Relaxed structures: Pmc21 AlInN2(010) [wurtzite (10-10)] on Cmcm BaPdS2(110)

2 cells of AlInN2(010) on 1 of BaPdS2(110), with [001] along [001]; the film is strained by +4.4% and −3.9% in the plane and +0.2% along its normal. The learned potential PET-MAD placed the film on the substrate, for up to three pairs of terminations. DFT then relaxed up to 6 Å on each side of the interface, with the rest of the substrate held and the rest of the film rigid, and the same atoms of each slab alone.

The interface (16 Al, 8 Ba, 16 In, 32 N, 8 Pd and 16 S atoms), relaxed in r2SCAN+rVV10:
96
Lattice="5.6048 0 0 0 6.3187 0 0 0 57.6" pbc="T T F"
S 4.204 4.353 6.778
Ba 4.206 1.13 6.988
S 1.404 6.271 7.809
Pd 0.011 4.503 8.654
Pd 2.798 4.508 8.658
S 4.206 2.796 9.527
S 1.402 4.587 10.606
Ba 1.404 1.384 10.71
Ba 4.204 4.122 12.415
S 4.204 0.945 12.505
S 1.401 2.681 13.608
Pd 0 0.95 14.414
Pd 2.802 0.95 14.414
S 4.204 5.538 15.221
S 1.401 0.955 16.323
Ba 1.401 4.097 16.414
Ba 4.204 0.487 18.135
S 4.204 3.629 18.225
S 1.401 5.365 19.328
Pd 0 3.634 20.134
Pd 2.802 3.634 20.134
S 4.204 1.904 20.941
S 1.401 3.639 22.044
Ba 1.401 0.463 22.134
Ba 4.239 3.184 23.852
S 4.064 6.313 23.943
S 1.449 1.773 25.011
Pd 5.555 0.119 25.814
Pd 2.763 0.031 25.928
S 4.333 4.667 26.734
Ba 1.76 3.443 27.644
S 1.147 0.247 27.75
In 5.032 5.576 29.706
N 2.849 2.422 29.899
N 2.937 5.534 29.929
In 4.9 2.362 30.116
Al 2.322 0.791 30.699
Al 2.37 4.011 30.804
N 0.394 0.777 30.942
N 0.411 4.003 30.864
N 3.22 0.826 32.444
N 3.233 3.974 32.497
Al 5.129 0.793 32.637
Al 5.142 4.003 32.621
N 0.111 2.403 33.492
N 0.13 5.554 33.518
In 2.321 2.387 33.574
In 2.337 5.573 33.574
In 5.127 2.402 35.585
In 5.127 5.561 35.585
N 2.913 2.395 35.652
N 2.913 5.554 35.652
Al 2.337 0.818 36.546
Al 2.337 3.977 36.546
N 0.417 0.828 36.712
N 0.417 3.987 36.712
N 3.221 0.825 38.221
N 3.221 3.985 38.221
Al 5.139 0.818 38.387
Al 5.139 3.977 38.387
N 0.11 2.396 39.282
In 2.325 2.399 39.35
N 0.11 5.555 39.282
In 2.325 5.559 39.35
N 2.913 2.395 41.428
In 5.127 2.402 41.361
N 2.913 5.554 41.428
In 5.127 5.561 41.361
Al 2.337 0.818 42.322
Al 2.337 3.977 42.322
N 0.417 0.828 42.487
N 0.417 3.987 42.487
N 3.221 0.825 43.996
N 3.221 3.985 43.996
Al 5.139 0.818 44.163
Al 5.139 3.977 44.163
N 0.11 2.396 45.057
In 2.325 2.399 45.125
N 0.11 5.555 45.057
In 2.325 5.559 45.125
In 5.146 2.397 47.144
In 5.146 5.557 47.144
N 2.929 2.399 47.191
N 2.929 5.558 47.191
Al 2.331 0.819 48.036
Al 2.331 3.979 48.036
N 0.424 0.819 48.271
N 0.424 3.978 48.271
N 3.193 0.819 49.772
N 3.193 3.978 49.772
Al 5.111 0.818 50.024
Al 5.111 3.977 50.024
In 2.073 2.399 50.621
In 2.073 5.558 50.621
N 0.047 2.397 50.832
N 0.047 5.556 50.832

The strained slab of Pmc21 AlInN2(010) [wurtzite (10-10)] alone (16 Al, 16 In and 32 N atoms), relaxed in r2SCAN+rVV10:
64
Lattice="5.6048 0 0 0 6.3187 0 0 0 34.56" pbc="T T F"
N 2.855 2.408 6.802
N 2.855 5.567 6.803
In 4.891 2.408 6.986
In 4.891 5.568 6.986
Al 2.314 0.828 7.603
Al 2.314 3.987 7.603
N 0.392 0.828 7.858
N 0.392 3.988 7.858
N 3.221 0.828 9.366
N 3.221 3.987 9.366
Al 5.126 0.828 9.586
Al 5.126 3.988 9.586
N 0.12 2.408 10.44
N 0.12 5.568 10.44
In 2.335 2.407 10.483
In 2.335 5.567 10.483
In 5.121 2.41 12.51
In 5.121 5.57 12.51
N 2.908 2.403 12.578
N 2.908 5.562 12.578
Al 2.332 0.826 13.471
Al 2.332 3.985 13.471
N 0.411 0.836 13.637
N 0.411 3.995 13.637
N 3.215 0.834 15.146
N 3.215 3.993 15.146
Al 5.134 0.826 15.312
Al 5.134 3.986 15.312
N 0.105 2.404 16.207
N 0.105 5.563 16.207
In 2.32 2.408 16.275
In 2.32 5.567 16.275
In 5.121 2.41 18.286
In 5.121 5.57 18.286
N 2.908 2.403 18.353
N 2.908 5.562 18.353
Al 2.332 0.826 19.247
Al 2.332 3.985 19.247
N 0.411 0.836 19.413
N 0.411 3.995 19.413
N 3.215 0.834 20.922
N 3.215 3.993 20.922
Al 5.134 0.826 21.088
Al 5.134 3.986 21.088
N 0.105 2.404 21.982
N 0.105 5.563 21.982
In 2.32 2.408 22.051
In 2.32 5.567 22.051
N 2.924 2.407 24.116
In 5.14 2.406 24.069
N 2.924 5.566 24.116
In 5.14 5.565 24.069
Al 2.325 0.827 24.961
Al 2.325 3.987 24.961
N 0.418 0.827 25.196
N 0.418 3.986 25.196
N 3.188 0.827 26.697
N 3.188 3.986 26.697
Al 5.106 0.826 26.949
Al 5.106 3.985 26.949
In 2.068 2.407 27.546
In 2.068 5.566 27.546
N 0.042 2.405 27.757
N 0.042 5.564 27.757
